Relaxed crystal structures

AgCuCdSiSe4 (I-4), relaxed in HSE06:
{"group": "I-4", "cell": {"a": 5.822, "c": 11.429}, "sites": [["Ag", "2a", 0, 0, 0], ["Cu", "2b", 0, 0, 0.5], ["Cd", "2c", 0, 0.5, 0.25], ["Si", "2d", 0, 0.5, 0.75], ["Se", "8g", 0.2066, 0.2644, 0.6283]]}

CuGaSi2P4 (I-4), relaxed in HSE06:
{"group": "I-4", "cell": {"a": 5.319, "c": 10.455}, "sites": [["Cu", "2a", 0, 0, 0], ["Si", "2b", 0, 0, 0.5], ["Ga", "2c", 0, 0.5, 0.25], ["Si", "2d", 0, 0.5, 0.75], ["P", "8g", 0.2612, 0.2431, 0.1209]]}

CuGaGeSiP4 (I-4), relaxed in HSE06:
{"group": "I-4", "cell": {"a": 5.352, "c": 10.597}, "sites": [["Cu", "2a", 0, 0, 0], ["Ge", "2b", 0, 0, 0.5], ["Ga", "2c", 0, 0.5, 0.25], ["Si", "2d", 0, 0.5, 0.75], ["P", "8g", 0.2549, 0.2367, 0.1234]]}

Cu2SiP2 (I-42d), relaxed in HSE06:
{"group": "I-42d", "cell": {"a": 6.311, "c": 7.98}, "sites": [["Si", "4a", 0, 0, 0], ["P", "8d", 0.1946, 0.25, 0.125], ["Cu", "8d", 0.5607, 0.25, 0.125]]}

CuGaGeSiAsP3 (P1), relaxed in HSE06:
{"group": "P1", "cell": {"a": 5.403, "b": 5.417, "c": 6.574, "alpha": 65.93, "beta": 65.75, "gamma": 90.09}, "sites": [["Cu", "1a", 0.992, 0.992, 0.996], ["Ga", "1a", 0.7419, 0.2524, 0.5134], ["Ge", "1a", 0.5056, 0.5051, 0.0061], ["Si", "1a", 0.2532, 0.7405, 0.5134], ["As", "1a", 0.127, 0.1093, 0.2528], ["P", "1a", 0.3614, 0.8655, 0.7618], ["P", "1a", 0.6208, 0.6365, 0.2576], ["P", "1a", 0.8857, 0.378, 0.7623]]}

CuGaGeSiAs2P2 (P1), relaxed in HSE06:
{"group": "P1", "cell": {"a": 5.47, "b": 5.475, "c": 6.655, "alpha": 114.04, "beta": 114.52, "gamma": 90}, "sites": [["Cu", "1a", 0.985, 0, 0], ["Ga", "1a", 0.2241, 0.7214, 0.4998], ["Ge", "1a", 0.4855, 0.4623, 1], ["Si", "1a", 0.7476, 0.222, 0.4999], ["As", "1a", 0.3587, 0.8594, 0.2438], ["As", "1a", 0.6308, 0.5995, 0.7563], ["P", "1a", 0.101, 0.1036, 0.7509], ["P", "1a", 0.8544, 0.3348, 0.2486]]}

CuSiP (R3m), relaxed in HSE06:
{"group": "R3m", "cell": {"a": 3.49, "c": 16.703}, "sites": [["Cu", "3a", 0, 0, 0], ["Si", "3a", 0, 0, 0.1363], ["P", "3a", 0, 0, 0.866]]}

CuGaGeSiAs2P2 (P1), relaxed in HSE06:
{"group": "P1", "cell": {"a": 5.477, "b": 5.476, "c": 10.815, "alpha": 90.08, "beta": 89.7, "gamma": 90.07}, "sites": [["Cu", "1a", 0.993, 0.007, 0], ["Si", "1a", 0.5114, 0.4882, -0.0061], ["Ga", "1a", 0.0119, 0.4985, 0.2309], ["Si", "1a", 0.5012, 0.9879, 0.2313], ["Cu", "1a", 0.4926, 0.5087, 0.476], ["Ge", "1a", 0.0127, 0.9887, 0.4838], ["Ga", "1a", 0.5132, -0.0004, 0.7473], ["Ge", "1a", 1.001, 0.4879, 0.7454], ["P", "1a", 0.27, 0.2372, 0.109], ["P", "1a", 0.7431, 0.7473, 0.1092], ["As", "1a", 0.744, 0.2406, 0.3598], ["P", "1a", 0.264, 0.7516, 0.3561], ["As", "1a", 0.7499, 0.7334, 0.6096], ["As", "1a", 0.2647, 0.2533, 0.6096], ["As", "1a", 0.2499, 0.7436, 0.8791], ["P", "1a", 0.7586, 0.2486, 0.8773]]}
